Relaxed structures from a DFT study of a Si dangling bond (backed by three Si, a centre of the Pb family) near the interface of Si2N2O on Si(001)

They can include metastable forms and reference structures, such as a clean host or a free molecule. Learned potentials proposed many of the starting structures, and made any amorphous part.

A reaction's end (H10N50O26Si161), relaxed in r2SCAN:
247
Lattice="11.5491 0 0 0 11.5491 0 -0.0578 0.2343 28.0609" pbc="T T T"
O 7.354 7.475 0.107
N 11.324 0.234 0.171
N 3.498 3.337 0.358
Si 9.492 3.915 0.718
Si 6.537 11.488 0.683
Si 1.38 0.337 0.895
Si 5.098 3.703 0.921
Si 5.889 7.633 0.868
Si 1.364 7.771 0.907
Si 9.7 0.102 0.988
Si 10.478 7.812 0.992
Si 2.072 4.028 1.138
Si 1.901 9.812 2.037
Si 5.817 1.817 2.108
Si 9.623 5.875 2.078
Si 5.964 9.646 2.102
Si 5.585 5.713 2.187
Si 9.527 2.068 2.25
Si 9.759 9.678 2.253
Si 1.673 2.092 2.411
Si 1.923 5.985 2.364
Si 7.646 5.821 3.444
Si 3.9 9.764 3.378
Si 3.809 1.925 3.484
Si 7.628 1.998 3.592
Si 11.475 5.782 3.596
Si 7.789 9.624 3.571
Si 0.097 9.754 3.615
Si 11.362 2.049 3.741
Si 3.827 5.935 3.69
Si 7.703 0.04 4.91
Si 3.834 0.053 4.884
Si 3.837 3.889 4.868
Si 7.677 3.947 4.896
Si 7.688 7.71 4.912
Si -0.011 7.773 4.915
Si 3.871 7.904 4.914
Si 11.518 0.083 5.01
Si 11.48 3.955 5.046
Si 5.749 3.948 6.247
Si 1.932 0.082 6.294
Si 5.763 0.07 6.255
Si 9.585 0.056 6.332
Si 1.932 3.905 6.268
Si 9.548 3.946 6.335
Si 1.929 7.795 6.27
Si 5.774 7.811 6.298
Si 9.61 7.758 6.295
Si 1.93 2.009 7.649
Si 5.77 2.021 7.606
Si 1.946 5.837 7.608
Si 5.743 5.852 7.636
Si 9.59 2.006 7.663
Si 9.596 5.85 7.687
Si 1.906 9.708 7.654
Si 5.771 9.733 7.662
Si 9.586 9.686 7.681
Si -0.011 2.013 8.994
Si 3.856 2.039 8.989
Si 7.667 2.019 9.011
Si 0.02 5.812 8.98
Si 3.829 5.831 9.01
Si 7.661 5.845 9.025
Si -0.011 9.702 9.019
Si 3.838 9.726 9.017
Si 7.67 9.731 9.052
Si 0.016 7.733 10.321
Si 3.835 7.765 10.33
Si -0.007 0.107 10.36
Si 3.848 0.141 10.356
Si 7.673 0.131 10.402
Si 0.007 3.912 10.396
Si 3.829 3.921 10.415
Si 7.676 3.915 10.41
Si 7.663 7.775 10.356
Si 9.63 7.738 11.643
Si 9.626 0.119 11.724
Si 1.928 0.181 11.714
Si 5.737 7.735 11.697
Si 1.927 7.775 11.694
Si 5.738 0.145 11.762
Si 1.906 3.916 11.814
Si 5.748 3.899 11.787
Si 9.626 3.908 11.764
Si 9.64 9.671 12.948
Si 1.918 9.763 12.949
Si 5.705 9.689 12.964
Si 5.776 5.833 13.112
Si 1.938 5.89 13.117
Si 9.595 5.868 13.07
Si 5.735 2.028 13.245
Si 9.669 1.995 13.176
Si 1.907 2.011 13.255
Si 7.67 9.556 14.186
Si 3.792 9.707 14.323
Si 0.016 9.855 14.281
Si 11.513 6.006 14.405
Si 7.743 1.966 14.521
Si 3.879 5.821 14.496
Si 7.7 5.788 14.486
Si -0.013 2.048 14.682
Si 3.808 2.002 14.702
Si 7.656 11.386 15.562
Si 3.794 7.818 15.712
Si 7.606 7.777 15.728
Si -0.003 8.028 15.665
Si 7.86 3.897 15.928
Si 0.059 4.187 15.855
Si 3.825 11.449 15.89
Si 11.454 11.52 15.957
Si 3.85 4.028 16.069
Si 9.559 8.332 16.876
Si 5.864 10.705 16.894
Si 1.873 7.879 17.078
Si 5.661 8.187 17.067
Si 5.923 3.678 17.235
Si 1.876 11.101 17.247
Si 9.341 11.176 17.152
Si 9.808 4.541 17.308
Si 1.868 4.665 17.333
O 9.16 1.056 17.982
N 1.713 6.322 18.023
N 1.932 9.449 17.982
H 0.064 1.471 18.085
N 9.088 9.665 18.054
H 11.294 2.131 18.234
N 6.072 2.202 18.289
Si 9.784 6.693 18.395
O 5.322 7.271 18.433
O 1.688 3.552 18.526
N 2.038 0.655 18.581
O 10.255 3.665 18.647
N 6.313 4.701 18.642
Si 6.157 0.496 18.736
N 8.265 7.208 19.05
Si 1.751 2.198 19.403
H 9.578 3.758 19.353
Si 5.498 5.986 19.434
Si 8.819 1.454 19.503
Si 6.606 3.273 19.535
Si 8.304 8.889 19.474
N 11.028 7.085 19.609
N 4.875 11.194 19.608
Si 3.348 0.339 19.73
Si 1.114 6.568 19.671
Si 1.673 9.462 19.686
N 7.479 0.481 19.907
H 7.927 6.703 19.864
O 6.819 9.393 19.946
N 3.377 2.03 20.029
N 8.2 3.014 20.027
N 4.105 5.147 20.015
O 0.095 9.68 20.029
N 2.11 7.915 20.342
O 10.096 1.154 20.448
N 2.533 10.63 20.615
Si 4.098 3.413 20.689
Si 10.856 8.423 20.711
N 1.317 5.331 20.784
O 6.289 6.478 20.83
Si 5.513 10.005 20.761
N 0.793 2.49 20.914
O 5.694 3.14 20.882
N 9.236 8.806 20.937
Si 2.978 5.483 21.247
N 4.729 8.581 21.439
Si 7.477 0.327 21.62
Si 10.841 2.056 21.581
Si 8.404 3.249 21.751
O 10.021 3.479 21.787
Si 1.315 3.906 21.768
Si 3.075 8.13 21.814
N 3.027 3.891 21.882
N 6.014 11.121 22.012
Si 5.914 7.446 22.11
H 7.68 4.429 22.198
O -0.025 8.195 22.18
Si 2.415 10.777 22.286
N 8.709 10.974 22.349
N 8.015 1.756 22.531
N 3.042 6.584 22.528
Si 8.689 9.291 22.484
N 7.173 8.473 22.747
O 3.6 11.725 22.75
O 1.062 11.419 22.841
N 2.588 9.258 22.992
Si 5.121 0.316 23.239
N 10.745 1.419 23.21
Si 9.136 0.706 23.424
N 5.159 2.03 23.392
H 6.041 2.522 23.45
N 0.787 4.252 23.429
N 5.377 6.382 23.466
H 6.792 8.814 23.631
Si 11.099 8.072 23.743
Si 0.805 1.082 23.889
O 7.939 6.067 23.871
N 10.525 6.498 23.934
N 9.737 9.125 23.919
N 2.192 2.12 23.962
Si 3.769 5.972 23.993
Si 3.864 2.603 24.307
N 3.485 4.312 24.441
Si 11.307 5.098 24.419
Si 6.519 5.963 24.617
Si 2.191 9.361 24.647
Si 1.877 3.676 24.662
Si 9.204 5.945 24.826
N 0.877 8.215 24.846
N 5.402 11.35 24.834
N 8.519 11.559 24.917
N 9.862 4.351 25.014
H 1.776 10.697 24.953
H 5.218 10.403 25.14
O 6.545 4.46 25.223
Si 9.207 10.028 25.289
N 3.208 6.783 25.414
O 0.555 0.713 25.451
O 3.452 9.298 25.742
O 6.428 7.103 25.785
N 0.664 5.532 25.867
Si 1.509 6.982 25.874
N 4.121 2.076 25.975
Si 5.407 0.97 26.083
O 8.074 9.184 26.111
N 6.854 1.95 26.15
O 8.915 6.682 26.247
N 9.785 1.738 26.326
N 1.624 3.24 26.334
O 10.412 10.485 26.293
Si 8.25 0.977 26.375
Si 9.753 3.434 26.446
Si 10.971 0.477 26.547
Si 6.868 3.619 26.6
Si 7.696 7.699 26.61
Si 3.548 7.944 26.653
Si 2.934 2.437 27.146
Si 0.791 4.422 27.254
N 8.362 3.883 27.366
N 1.985 7.671 27.392
O 5.437 11.658 27.474
O 5.775 4.24 27.577
H 10.017 8.19 27.641
N 10.781 3.987 27.693
O 4.712 8.029 27.736
O 2.402 1.016 27.789
N 8.137 0.287 28.011

A reaction's end (H10N50O26Si161), relaxed in r2SCAN:
247
Lattice="11.5491 0 0 0 11.5491 0 -0.0578 0.2343 28.0609" pbc="T T T"
O 7.354 7.472 0.104
N 11.321 0.231 0.171
N 3.496 3.337 0.359
Si 9.488 3.912 0.716
Si 6.534 11.485 0.679
Si 1.377 0.336 0.891
Si 5.096 3.701 0.919
Si 5.89 7.629 0.864
Si 1.363 7.771 0.906
Si 9.696 0.098 0.986
Si 10.477 7.809 0.988
Si 2.069 4.027 1.137
Si 1.899 9.811 2.034
Si 5.814 1.814 2.104
Si 9.622 5.871 2.075
Si 5.962 9.643 2.098
Si 9.523 2.064 2.247
Si 5.584 5.71 2.184
Si 9.756 9.674 2.249
Si 1.67 2.09 2.408
Si 1.922 5.984 2.362
Si 7.644 5.815 3.441
Si 3.898 9.758 3.374
Si 3.807 1.919 3.48
Si 7.623 1.992 3.588
Si 11.473 5.777 3.592
Si 7.786 9.618 3.567
Si 0.094 9.749 3.61
Si 11.359 2.044 3.736
Si 3.826 5.93 3.687
Si 3.832 0.047 4.879
Si 3.835 3.882 4.863
Si 7.673 3.94 4.891
Si 7.684 7.704 4.908
Si 11.536 7.767 4.91
Si 3.869 7.898 4.91
Si 7.7 11.582 4.905
Si 11.514 0.078 5.003
Si 11.479 3.949 5.041
Si 5.746 3.939 6.243
Si 1.928 0.074 6.286
Si 5.76 0.062 6.251
Si 1.93 3.897 6.263
Si 9.546 3.937 6.328
Si 1.927 7.787 6.265
Si 5.772 7.804 6.294
Si 9.608 7.751 6.289
Si 9.583 11.598 6.325
Si 1.927 1.999 7.642
Si 5.767 2.012 7.602
Si 1.944 5.829 7.603
Si 5.74 5.843 7.63
Si 1.902 9.702 7.646
Si 9.588 1.997 7.655
Si 9.595 5.84 7.679
Si 5.768 9.725 7.659
Si 9.584 9.679 7.673
Si -0.014 2.003 8.987
Si 3.852 2.026 8.984
Si 7.666 2.009 9.002
Si 0.017 5.802 8.973
Si 3.827 5.821 9.005
Si 7.66 5.833 9.015
Si -0.014 9.693 9.011
Si 3.831 9.718 9.01
Si 7.67 9.723 9.045
Si 0.012 7.724 10.312
Si 3.827 7.758 10.321
Si 7.665 7.763 10.342
Si -0.011 0.096 10.354
Si 3.843 0.13 10.355
Si 7.673 0.123 10.396
Si 0.004 3.901 10.389
Si 3.823 3.907 10.406
Si 7.675 3.904 10.401
Si 9.628 7.725 11.634
Si 9.624 0.109 11.72
Si 1.92 0.166 11.713
Si 5.737 7.735 11.675
Si 1.92 7.758 11.687
Si 5.739 0.133 11.755
Si 1.901 3.9 11.808
Si 5.746 3.886 11.772
Si 9.623 3.895 11.757
Si 1.914 9.744 12.941
Si 9.634 9.658 12.938
Si 5.718 9.678 12.959
Si 5.76 5.832 13.074
Si 1.928 5.871 13.112
Si 9.597 5.855 13.062
Si 5.73 2.016 13.236
Si 9.674 1.985 13.174
Si 1.898 1.998 13.253
Si 7.678 9.553 14.199
Si 3.798 9.69 14.301
Si 0.007 9.822 14.269
Si 7.675 5.799 14.438
Si 11.509 5.977 14.415
Si 7.743 1.948 14.51
Si 3.879 5.815 14.473
Si -0.018 2.034 14.695
Si 3.804 1.989 14.69
Si 7.657 11.383 15.587
Si 3.793 7.807 15.697
Si 7.602 7.757 15.724
Si -0.007 8.002 15.664
Si 7.795 3.913 15.864
Si 0.05 4.173 15.896
Si 3.828 11.428 15.862
Si 11.462 11.481 15.94
Si 3.843 4.026 16.041
Si 9.56 8.249 16.892
Si 5.852 10.688 16.893
Si 1.877 7.875 17.071
Si 5.655 8.173 17.058
Si 5.9 3.671 17.226
Si 9.697 4.522 17.244
Si 1.895 11.071 17.222
Si 9.352 11.116 17.16
Si 1.898 4.692 17.344
N 1.724 6.341 18.024
N 1.943 9.431 17.971
N 9.089 9.602 18.049
O 9.277 0.986 18.06
N 6.082 2.186 18.259
H 11.02 2.799 18.307
H 9.802 3.519 18.339
O 0.091 2.029 18.355
Si 9.779 6.628 18.449
O 5.323 7.263 18.425
N 2.075 0.616 18.537
H 11.078 1.245 18.469
O 1.822 3.651 18.589
N 6.3 4.689 18.627
Si 6.133 0.484 18.732
N 8.264 7.166 19.081
Si 1.657 2.186 19.317
Si 5.491 5.975 19.429
Si 8.787 1.44 19.544
Si 6.607 3.258 19.516
Si 8.295 8.855 19.482
N 11.031 7.061 19.627
N 4.861 11.189 19.614
Si 3.329 0.343 19.722
Si 1.131 6.569 19.683
Si 1.673 9.462 19.676
N 7.458 0.458 19.904
H 7.914 6.671 19.897
O 6.812 9.376 19.941
N 3.314 2.024 20.008
N 8.204 3.006 19.995
N 4.101 5.147 20.008
O 0.085 9.665 19.998
N 2.108 7.922 20.346
O 10.083 1.173 20.482
N 2.512 10.634 20.613
Si 4.066 3.391 20.653
Si 10.856 8.417 20.711
O 5.666 3.104 20.839
N 1.325 5.34 20.801
O 6.28 6.473 20.826
Si 5.506 9.999 20.759
N 0.778 2.51 20.934
N 9.236 8.802 20.937
Si 2.992 5.477 21.253
N 4.725 8.577 21.438
Si 7.461 0.323 21.626
Si 10.833 2.092 21.612
Si 8.391 3.261 21.715
O 10 3.505 21.811
Si 1.329 3.904 21.775
Si 3.071 8.131 21.818
N 3.041 3.887 21.884
N 6.004 11.111 22.016
H 7.634 4.426 22.148
Si 5.909 7.442 22.108
O -0.024 8.211 22.181
Si 2.402 10.781 22.283
N 8.7 10.975 22.349
N 8.008 1.761 22.513
N 3.045 6.586 22.53
Si 8.685 9.291 22.484
N 7.17 8.469 22.743
O 3.589 11.727 22.747
O 1.05 11.42 22.846
N 2.584 9.263 22.992
Si 5.109 0.312 23.238
N 10.735 1.431 23.228
Si 9.126 0.714 23.42
N 5.159 2.024 23.392
H 6.041 2.516 23.433
N 0.796 4.262 23.436
N 5.378 6.38 23.466
H 6.785 8.812 23.625
Si 11.099 8.078 23.744
Si 0.8 1.086 23.893
O 7.941 6.06 23.865
N 10.527 6.502 23.931
N 9.732 9.127 23.918
N 2.19 2.121 23.965
Si 3.769 5.971 23.995
Si 3.865 2.604 24.303
N 3.488 4.312 24.445
Si 11.312 5.104 24.422
Si 6.521 5.96 24.613
Si 2.192 9.366 24.647
Si 1.88 3.676 24.664
Si 9.206 5.945 24.821
N 0.875 8.222 24.847
N 5.392 11.347 24.834
N 8.51 11.562 24.914
N 9.866 4.355 25.015
H 1.782 10.703 24.956
H 5.206 10.401 25.142
O 6.545 4.457 25.222
Si 9.2 10.032 25.285
N 3.205 6.783 25.415
O 0.556 0.715 25.457
O 3.454 9.298 25.74
O 6.429 7.1 25.781
N 0.655 5.544 25.878
Si 1.506 6.988 25.876
N 4.118 2.077 25.974
Si 5.402 0.97 26.081
O 8.068 9.187 26.109
N 6.85 1.949 26.152
O 8.915 6.685 26.24
N 9.781 1.739 26.328
N 1.622 3.247 26.336
O 10.405 10.489 26.29
Si 8.246 0.978 26.374
Si 9.753 3.435 26.444
Si 10.967 0.478 26.546
Si 6.866 3.618 26.599
Si 7.695 7.699 26.605
Si 3.548 7.945 26.652
Si 2.931 2.439 27.144
Si 0.787 4.427 27.256
N 8.36 3.884 27.364
N 1.986 7.677 27.393
O 5.433 11.655 27.472
O 5.774 4.24 27.576
H 10.018 8.186 27.637
N 10.779 3.983 27.695
O 4.713 8.027 27.734
O 2.398 1.017 27.787
N 8.133 0.284 28.01

A reaction's end (H10N50O26Si161), relaxed in r2SCAN:
247
Lattice="11.5491 0 0 0 11.5491 0 -0.0578 0.2343 28.0609" pbc="T T T"
O 7.353 7.493 0.115
N 11.325 0.226 0.164
N 3.5 3.329 0.358
Si 9.492 3.907 0.721
Si 6.536 11.481 0.666
Si 1.379 0.331 0.889
Si 5.099 3.697 0.921
Si 5.885 7.635 0.872
Si 1.365 7.769 0.908
Si 9.698 0.094 0.979
Si 10.478 7.806 0.991
Si 2.075 4.019 1.14
Si 1.896 9.808 2.039
Si 5.813 1.806 2.101
Si 9.621 5.868 2.076
Si 5.957 9.648 2.1
Si 9.524 2.057 2.248
Si 5.582 5.708 2.184
Si 9.755 9.672 2.249
Si 1.67 2.082 2.41
Si 1.921 5.978 2.362
Si 7.642 5.811 3.443
Si 3.894 9.756 3.379
Si 3.806 1.912 3.48
Si 7.622 1.984 3.587
Si 11.472 5.773 3.594
Si 7.783 9.616 3.567
Si 0.09 9.745 3.614
Si 11.357 2.037 3.739
Si 3.824 5.925 3.689
Si 3.825 0.043 4.884
Si 3.831 3.876 4.864
Si 7.668 3.933 4.891
Si 7.679 7.7 4.91
Si 11.531 7.762 4.914
Si 3.864 7.893 4.913
Si 7.695 11.578 4.909
Si 11.509 0.072 5.011
Si 11.472 3.943 5.043
Si 5.74 3.932 6.245
Si 1.923 0.068 6.293
Si 5.754 0.057 6.254
Si 1.924 3.889 6.264
Si 9.538 3.931 6.332
Si 9.601 7.745 6.294
Si 1.921 7.781 6.269
Si 5.765 7.798 6.298
Si 9.575 11.592 6.332
Si 1.918 1.993 7.648
Si 5.758 2.005 7.606
Si 1.935 5.82 7.606
Si 5.732 5.836 7.633
Si 9.577 1.992 7.663
Si 9.583 5.835 7.685
Si 1.895 9.694 7.653
Si 5.759 9.72 7.662
Si 9.573 9.671 7.681
Si 3.843 2.017 8.989
Si 7.653 2.002 9.011
Si 11.526 1.996 8.993
Si 0.008 5.794 8.977
Si 3.818 5.809 9.008
Si 7.646 5.828 9.024
Si 3.825 9.709 9.019
Si 11.526 9.686 9.017
Si 7.655 9.717 9.052
Si 0.002 7.715 10.316
Si 3.821 7.744 10.326
Si 3.831 0.122 10.364
Si 7.656 0.115 10.405
Si 11.527 0.09 10.361
Si -0.009 3.894 10.395
Si 3.814 3.897 10.414
Si 7.658 3.897 10.41
Si 7.64 7.759 10.354
Si 9.611 7.721 11.63
Si 9.61 0.102 11.726
Si 1.906 0.16 11.722
Si 5.716 7.712 11.702
Si 1.914 7.754 11.689
Si 5.723 0.121 11.768
Si 1.89 3.892 11.813
Si 5.731 3.871 11.789
Si 9.609 3.887 11.761
Si 9.62 9.647 12.94
Si 1.903 9.737 12.95
Si 5.684 9.665 12.972
Si 5.747 5.803 13.113
Si 1.923 5.867 13.11
Si 9.569 5.854 13.056
Si 9.649 1.977 13.179
Si 1.886 1.993 13.264
Si 5.718 2.002 13.254
Si 7.655 9.518 14.182
Si 3.77 9.701 14.336
Si -0.004 9.817 14.273
Si 11.49 6 14.379
Si 7.729 1.925 14.533
Si 3.852 5.805 14.505
Si 7.677 5.756 14.474
Si 3.787 1.986 14.707
Si 11.509 2.034 14.693
Si 7.653 11.336 15.568
Si 7.579 7.734 15.721
Si 3.775 7.809 15.716
Si -0.023 7.992 15.666
Si 0.006 4.205 15.843
Si 7.82 3.87 15.921
Si 3.8 11.445 15.91
Si 11.433 11.476 15.941
Si 3.809 4.009 16.076
Si 9.543 8.165 16.888
Si 5.851 10.705 16.902
Si 1.856 7.873 17.079
Si 5.642 8.19 17.065
Si 9.347 11.053 17.144
Si 5.886 3.682 17.231
Si 1.816 4.652 17.325
Si 1.829 11.113 17.257
Si 9.757 4.372 17.363
H 10.789 2.501 17.901
O 9.229 0.911 17.981
N 1.698 6.309 18.025
N 1.908 9.452 17.977
N 9.104 9.534 18.029
N 6.072 2.218 18.271
O 10.231 3.107 18.405
O 5.303 7.29 18.438
O 1.535 3.512 18.492
Si 9.764 6.553 18.481
N 1.935 0.674 18.602
N 6.277 4.713 18.622
Si 6.18 0.521 18.731
N 8.252 7.143 19.085
Si 8.888 1.564 19.43
Si 1.736 2.215 19.436
Si 5.476 5.994 19.424
Si 6.612 3.292 19.524
Si 8.301 8.836 19.468
N 11.033 7.077 19.614
N 4.872 11.225 19.595
Si 3.329 0.352 19.707
Si 1.119 6.568 19.676
Si 1.666 9.463 19.683
N 7.521 0.55 19.861
H 7.894 6.658 19.902
O 6.827 9.401 19.917
N 3.373 2.055 19.982
N 8.201 3.077 20.001
N 4.08 5.156 19.998
O 0.091 9.674 20.037
N 2.114 7.918 20.337
O 10.112 1.186 20.432
N 2.535 10.635 20.599
Si 4.097 3.43 20.672
Si 10.851 8.418 20.712
Si 5.524 10.024 20.741
N 1.313 5.332 20.791
O 6.258 6.477 20.83
N 0.801 2.499 20.941
O 5.684 3.154 20.863
N 9.233 8.802 20.925
Si 2.977 5.488 21.25
H 9.585 5.841 21.332
N 4.735 8.602 21.431
Si 7.519 0.354 21.564
Si 10.834 2.071 21.585
Si 8.412 3.273 21.715
H 8.982 6.108 21.669
O 10.031 3.494 21.803
Si 1.319 3.915 21.79
Si 3.084 8.14 21.807
N 3.034 3.893 21.88
N 6.049 11.148 21.972
Si 5.909 7.458 22.108
H 7.643 4.395 22.227
O -0.031 8.179 22.18
Si 2.432 10.789 22.273
N 8.726 10.983 22.324
N 8.038 1.767 22.499
N 3.053 6.594 22.523
Si 8.691 9.303 22.469
N 7.18 8.475 22.737
O 3.628 11.736 22.709
O 1.083 11.43 22.833
N 2.595 9.269 22.983
Si 5.151 0.332 23.204
N 10.752 1.419 23.208
Si 9.137 0.714 23.405
N 5.174 2.043 23.381
H 6.048 2.55 23.41
N 0.797 4.269 23.445
N 5.383 6.397 23.472
H 6.817 8.79 23.639
Si 11.101 8.079 23.747
Si 0.811 1.087 23.883
O 7.947 6.082 23.891
N 9.737 9.133 23.906
N 2.2 2.126 23.956
Si 3.774 5.979 23.996
N 10.533 6.51 23.974
Si 3.875 2.607 24.297
N 3.495 4.317 24.44
Si 11.314 5.107 24.442
Si 6.521 5.972 24.624
Si 2.201 9.369 24.639
Si 1.889 3.677 24.666
N 0.886 8.225 24.842
N 5.41 11.357 24.802
Si 9.209 5.948 24.85
H 1.792 10.707 24.946
N 8.518 11.562 24.901
N 9.868 4.355 25.027
H 5.231 10.407 25.101
O 6.547 4.467 25.227
Si 9.206 10.033 25.276
O 0.563 0.716 25.447
N 3.208 6.787 25.416
O 3.463 9.302 25.732
O 6.425 7.11 25.795
N 0.666 5.542 25.891
Si 1.51 6.992 25.879
N 4.124 2.072 25.966
Si 5.413 0.967 26.062
N 6.858 1.95 26.142
O 8.078 9.184 26.102
N 9.788 1.734 26.322
N 1.629 3.243 26.334
O 8.908 6.677 26.273
O 10.413 10.486 26.28
Si 8.252 0.976 26.363
Si 10.975 0.475 26.538
Si 9.758 3.428 26.45
Si 6.872 3.617 26.598
Si 7.694 7.706 26.617
Si 3.551 7.952 26.651
Si 2.939 2.432 27.141
Si 0.794 4.42 27.262
N 8.365 3.875 27.369
N 1.989 7.686 27.392
O 5.444 11.647 27.451
O 5.778 4.233 27.578
H 10.02 8.19 27.64
N 10.786 3.975 27.701
O 4.711 8.034 27.738
O 2.403 1.011 27.785
N 8.137 0.281 28

A reaction's end (H10N50O26Si161), relaxed in r2SCAN:
247
Lattice="11.5491 0 0 0 11.5491 0 -0.0578 0.2343 28.0609" pbc="T T T"
O 7.353 7.493 0.115
N 11.325 0.226 0.164
N 3.5 3.329 0.358
Si 9.492 3.907 0.721
Si 6.536 11.481 0.666
Si 1.379 0.331 0.889
Si 5.099 3.697 0.921
Si 5.885 7.636 0.872
Si 1.365 7.769 0.908
Si 9.698 0.094 0.979
Si 10.478 7.806 0.991
Si 2.075 4.019 1.141
Si 1.896 9.808 2.039
Si 5.813 1.806 2.101
Si 9.621 5.868 2.077
Si 5.957 9.648 2.1
Si 9.524 2.057 2.248
Si 5.583 5.709 2.184
Si 9.755 9.672 2.249
Si 1.67 2.082 2.41
Si 1.921 5.978 2.363
Si 7.642 5.811 3.443
Si 3.894 9.756 3.379
Si 3.806 1.912 3.48
Si 7.622 1.984 3.587
Si 11.472 5.772 3.595
Si 7.783 9.616 3.567
Si 0.09 9.745 3.614
Si 11.357 2.037 3.739
Si 3.824 5.925 3.689
Si 3.825 0.043 4.884
Si 3.83 3.876 4.864
Si 7.668 3.933 4.891
Si 7.679 7.7 4.91
Si 11.531 7.762 4.914
Si 3.864 7.893 4.913
Si 7.695 11.577 4.909
Si 11.508 0.072 5.011
Si 11.472 3.943 5.043
Si 5.74 3.932 6.245
Si 1.922 0.067 6.293
Si 5.754 0.057 6.254
Si 1.924 3.889 6.264
Si 9.538 3.931 6.332
Si 9.601 7.745 6.294
Si 1.921 7.781 6.269
Si 5.765 7.798 6.298
Si 9.575 11.592 6.332
Si 1.918 1.993 7.648
Si 5.758 2.005 7.606
Si 1.935 5.82 7.606
Si 5.732 5.836 7.633
Si 9.577 1.992 7.663
Si 9.583 5.835 7.685
Si 1.895 9.694 7.653
Si 5.759 9.72 7.662
Si 9.573 9.671 7.681
Si 3.843 2.017 8.989
Si 7.653 2.002 9.011
Si 11.526 1.996 8.993
Si 0.008 5.794 8.977
Si 3.818 5.808 9.008
Si 7.646 5.828 9.024
Si 3.825 9.708 9.019
Si 11.526 9.686 9.017
Si 7.655 9.716 9.052
Si 0.002 7.715 10.316
Si 3.821 7.744 10.326
Si 3.831 0.122 10.363
Si 7.656 0.114 10.404
Si 11.527 0.089 10.361
Si -0.008 3.894 10.395
Si 3.814 3.897 10.414
Si 7.658 3.897 10.41
Si 7.64 7.758 10.354
Si 9.611 7.721 11.63
Si 9.61 0.101 11.726
Si 1.907 0.16 11.722
Si 5.716 7.711 11.702
Si 1.914 7.753 11.689
Si 5.723 0.121 11.768
Si 1.89 3.892 11.813
Si 5.731 3.871 11.789
Si 9.609 3.887 11.761
Si 9.62 9.647 12.94
Si 1.903 9.736 12.95
Si 5.684 9.664 12.972
Si 5.748 5.803 13.113
Si 1.923 5.867 13.11
Si 9.569 5.853 13.056
Si 9.649 1.977 13.179
Si 1.887 1.992 13.264
Si 5.719 2.002 13.254
Si 7.655 9.518 14.182
Si 3.77 9.701 14.336
Si -0.004 9.817 14.273
Si 11.49 5.999 14.379
Si 7.729 1.924 14.533
Si 3.852 5.805 14.505
Si 7.677 5.756 14.474
Si 3.788 1.985 14.707
Si 11.509 2.034 14.693
Si 7.653 11.336 15.568
Si 7.579 7.733 15.721
Si 3.775 7.808 15.715
Si -0.023 7.992 15.666
Si 0.006 4.204 15.843
Si 7.82 3.87 15.921
Si 3.8 11.445 15.91
Si 11.433 11.475 15.941
Si 3.81 4.008 16.075
Si 9.543 8.164 16.889
Si 5.852 10.705 16.902
Si 1.856 7.873 17.079
Si 5.642 8.19 17.064
Si 9.347 11.053 17.144
Si 5.886 3.682 17.231
Si 1.816 4.652 17.325
Si 1.83 11.113 17.257
Si 9.757 4.372 17.363
H 10.791 2.502 17.903
O 9.229 0.911 17.981
N 1.698 6.309 18.025
N 1.908 9.452 17.977
N 9.104 9.534 18.029
N 6.072 2.218 18.271
O 10.231 3.107 18.406
O 5.303 7.291 18.438
O 1.536 3.512 18.492
Si 9.763 6.552 18.482
N 1.935 0.674 18.602
N 6.277 4.713 18.622
Si 6.18 0.521 18.731
N 8.252 7.142 19.086
Si 8.889 1.564 19.43
Si 1.737 2.215 19.436
Si 5.476 5.994 19.424
Si 6.612 3.292 19.523
Si 8.301 8.836 19.468
N 11.033 7.076 19.614
N 4.872 11.225 19.594
Si 3.33 0.351 19.707
Si 1.119 6.568 19.676
Si 1.666 9.463 19.683
N 7.521 0.55 19.861
H 7.896 6.658 19.904
O 6.827 9.401 19.917
N 3.374 2.055 19.982
N 8.201 3.077 20.001
N 4.08 5.156 19.998
O 0.091 9.674 20.037
N 2.115 7.918 20.337
O 10.112 1.186 20.432
N 2.535 10.635 20.599
Si 4.097 3.43 20.671
Si 10.851 8.418 20.712
Si 5.524 10.024 20.741
N 1.314 5.332 20.791
O 6.258 6.478 20.83
N 0.802 2.499 20.941
O 5.684 3.154 20.863
N 9.233 8.802 20.926
Si 2.977 5.488 21.25
H 9.577 5.841 21.33
N 4.735 8.602 21.431
Si 7.519 0.355 21.564
Si 10.834 2.072 21.585
Si 8.412 3.274 21.715
H 8.974 6.109 21.664
O 10.031 3.494 21.803
Si 1.319 3.915 21.79
Si 3.084 8.14 21.807
N 3.034 3.893 21.88
N 6.049 11.148 21.971
Si 5.909 7.459 22.108
H 7.643 4.396 22.225
O -0.031 8.179 22.18
Si 2.432 10.789 22.273
N 8.726 10.983 22.324
N 8.038 1.768 22.499
N 3.053 6.594 22.523
Si 8.691 9.304 22.469
N 7.18 8.475 22.737
O 3.628 11.735 22.709
O 1.083 11.431 22.833
N 2.594 9.269 22.983
Si 5.152 0.332 23.204
N 10.752 1.419 23.208
Si 9.137 0.714 23.405
N 5.174 2.043 23.382
H 6.048 2.55 23.411
N 0.797 4.269 23.446
N 5.382 6.398 23.473
H 6.818 8.789 23.639
Si 11.101 8.079 23.747
Si 0.81 1.087 23.883
O 7.947 6.082 23.891
N 9.737 9.133 23.906
N 2.2 2.126 23.956
Si 3.774 5.979 23.996
N 10.533 6.51 23.974
Si 3.875 2.607 24.297
N 3.495 4.317 24.44
Si 11.314 5.107 24.442
Si 6.521 5.973 24.625
Si 2.2 9.369 24.64
Si 1.889 3.677 24.667
Si 9.208 5.949 24.85
N 0.886 8.225 24.842
N 5.411 11.357 24.802
H 1.791 10.707 24.947
N 8.519 11.563 24.901
N 9.868 4.356 25.027
H 5.232 10.406 25.1
O 6.547 4.467 25.227
Si 9.206 10.033 25.275
O 0.563 0.716 25.447
N 3.208 6.787 25.416
O 3.463 9.302 25.732
O 6.425 7.11 25.795
N 0.666 5.543 25.891
Si 1.51 6.992 25.879
N 4.124 2.072 25.966
Si 5.413 0.967 26.063
N 6.858 1.95 26.142
O 8.078 9.185 26.102
N 9.788 1.735 26.322
N 1.629 3.243 26.335
O 8.908 6.678 26.272
O 10.413 10.487 26.28
Si 8.252 0.976 26.363
Si 10.975 0.475 26.538
Si 9.758 3.428 26.45
Si 6.871 3.617 26.598
Si 7.694 7.707 26.617
Si 3.551 7.953 26.651
Si 2.938 2.432 27.141
Si 0.794 4.42 27.262
N 8.365 3.876 27.369
N 1.988 7.686 27.393
O 5.444 11.647 27.451
O 5.778 4.233 27.578
H 10.021 8.189 27.64
N 10.785 3.975 27.701
O 4.711 8.034 27.738
O 2.403 1.011 27.785
N 8.137 0.281 28
